Relaxed structures: P21/m TaSe3(001) on Fm-3m Au(110)

2 cells of TaSe3(001) on 6 of Au(110), with [010] along [1-1-1]; the film is strained by +2.0% and +1.3% in the plane and +0.0% along its normal. The learned potential PET-MAD placed the film on the substrate, for up to three pairs of terminations. DFT then relaxed up to 6 Å on each side of the interface, with the rest of the substrate held and the rest of the film rigid, and the same atoms of each slab alone.

The interface (48 Au, 48 Se and 16 Ta atoms), relaxed in r2SCAN+rVV10:
112
Lattice="5.8147 4.1116 0 -5.8147 8.2232 0 0 0 44.8" pbc="T T F"
Au -1.448 2.052 7.056
Au 1.46 2.052 7.056
Au -4.355 6.164 7.056
Au -1.448 6.164 7.056
Au 1.46 6.164 7.056
Au -1.448 10.275 7.056
Au -2.903 4.108 8.315
Au 0.005 4.108 8.315
Au 2.912 4.108 8.315
Au -5.81 8.22 8.315
Au -2.903 8.219 8.315
Au 0.005 8.22 8.315
Au -1.45 2.054 9.899
Au 1.458 2.054 9.899
Au -4.357 6.166 9.899
Au -1.45 6.166 9.899
Au 1.458 6.166 9.899
Au -1.45 10.278 9.899
Au 0.002 0.001 11.313
Au -2.906 4.112 11.313
Au 0.002 4.112 11.313
Au 2.909 4.112 11.313
Au -2.906 8.224 11.313
Au 0.001 8.224 11.313
Au 1.45 2.037 12.787
Au -1.435 2.073 12.777
Au -4.363 6.18 12.77
Au -1.461 6.164 12.792
Au 1.447 6.192 12.767
Au -1.457 10.27 12.766
Au 2.9 4.144 14.136
Au -2.898 4.127 14.212
Au 0.013 4.122 14.218
Au -0.007 8.213 14.21
Au -2.911 8.232 14.265
Au -0.012 12.309 14.251
Au 1.429 2.022 15.701
Au -1.405 2.08 15.701
Au -4.321 6.159 15.695
Au -1.481 6.18 15.744
Au 1.433 6.189 15.682
Au -1.46 10.277 15.678
Au 2.864 4.156 16.868
Au 0.023 8.222 17.012
Au -0.015 4.156 17.097
Au 2.909 8.191 17.055
Au 0.017 12.158 17.112
Au -2.845 8.327 17.169
Se 0.595 1.442 18.979
Se 3.447 3.502 19.172
Se -3.227 6.85 19.362
Se -0.273 8.918 19.434
Se -0.103 5.545 19.577
Se 2.869 7.594 19.594
Ta -2.832 9.325 20.112
Ta 0.086 11.488 20.114
Ta -1.999 5.188 21.357
Ta 0.914 7.264 21.352
Se 1.017 0.918 21.807
Se 3.937 2.908 21.827
Se 0.545 4.699 21.985
Se 3.452 6.746 22.042
Se -1.626 7.735 22.086
Se 1.29 9.817 22.075
Se -2.063 5.295 24.134
Se 0.844 7.351 24.134
Se -4.234 8.367 24.252
Se -1.326 10.422 24.252
Se 1.058 3.984 24.526
Se 3.965 6.039 24.526
Ta -1.673 7.835 24.841
Ta 1.235 9.89 24.841
Ta -0.939 3.722 26.227
Ta 1.968 5.778 26.227
Se -3.643 7.59 26.56
Se -0.735 9.646 26.56
Se -0.585 6.297 26.828
Se 2.322 8.352 26.828
Se 1.467 3.397 27.31
Se 4.374 5.452 27.31
Se -1.116 3.972 29.017
Se 1.791 6.028 29.017
Se 0.931 1.069 29.496
Se 3.838 3.124 29.496
Se -1.816 7.996 29.762
Se 1.091 10.052 29.762
Ta 1.289 3.649 30.102
Ta 4.197 5.705 30.102
Ta -3.798 7.762 31.478
Ta -0.891 9.818 31.478
Se -0.715 3.389 31.809
Se 2.193 5.444 31.809
Se -1.238 7.235 32.057
Se 1.669 9.29 32.057
Se 2.405 2.07 32.189
Se 5.312 4.125 32.189
Se -3.838 7.822 34.213
Se -0.93 9.877 34.213
Se -0.192 2.666 34.385
Se 2.716 4.722 34.385
Se -0.689 6.463 34.56
Se 2.218 8.519 34.56
Ta 2.365 2.136 34.925
Ta 5.272 4.191 34.925
Ta -2.71 6.241 36.225
Ta 0.197 8.297 36.225
Se 0.413 1.81 36.655
Se 3.321 3.865 36.655
Se -2.348 8.803 36.894
Se 0.56 10.859 36.894
Se -0.585 6.309 37.676
Se 2.323 8.365 37.676

The strained slab of P21/m TaSe3(001) alone (48 Se and 16 Ta atoms), relaxed in r2SCAN+rVV10:
64
Lattice="5.8147 4.1116 0 -5.8147 8.2232 0 0 0 33.6" pbc="T T F"
Se 0.972 1.006 7.25
Se 3.879 3.062 7.25
Se -3.088 6.749 8.037
Se -0.18 8.805 8.037
Se -0.071 5.568 8.275
Se 2.836 7.624 8.275
Ta -2.714 9.305 8.702
Ta 0.194 11.361 8.702
Ta -1.981 5.189 10.015
Ta 0.927 7.245 10.015
Se 1.072 0.86 10.373
Se 3.979 2.916 10.373
Se 0.563 4.68 10.604
Se 3.47 6.736 10.604
Se -1.602 7.734 10.738
Se 1.306 9.79 10.738
Se -2.052 5.292 12.767
Se 0.855 7.348 12.767
Se -4.222 8.364 12.885
Se -1.315 10.419 12.885
Se 1.069 3.981 13.159
Se 3.977 6.036 13.159
Ta -1.661 7.832 13.475
Ta 1.246 9.887 13.475
Ta -0.928 3.719 14.861
Ta 1.98 5.775 14.861
Se -3.631 7.587 15.194
Se -0.724 9.643 15.194
Se -0.574 6.293 15.461
Se 2.333 8.349 15.461
Se 1.478 3.393 15.944
Se 4.386 5.449 15.944
Se -1.105 3.969 17.651
Se 1.802 6.025 17.651
Se 0.942 1.066 18.13
Se 3.85 3.121 18.13
Se -1.805 7.993 18.396
Se 1.103 10.049 18.396
Ta 1.301 3.646 18.736
Ta 4.208 5.702 18.736
Ta -3.787 7.759 20.112
Ta -0.879 9.815 20.112
Se -0.703 3.385 20.443
Se 2.204 5.441 20.443
Se -1.227 7.232 20.691
Se 1.68 9.287 20.691
Se 2.416 2.067 20.823
Se 5.323 4.122 20.823
Se -3.826 7.818 22.847
Se -0.919 9.874 22.847
Se -0.18 2.663 23.019
Se 2.727 4.719 23.019
Se -0.678 6.46 23.194
Se 2.23 8.516 23.194
Ta 2.376 2.132 23.559
Ta 5.283 4.188 23.559
Ta -2.699 6.238 24.858
Ta 0.208 8.294 24.858
Se 0.425 1.807 25.289
Se 3.332 3.862 25.289
Se -2.336 8.8 25.527
Se 0.571 10.856 25.527
Se -0.573 6.306 26.31
Se 2.334 8.362 26.31
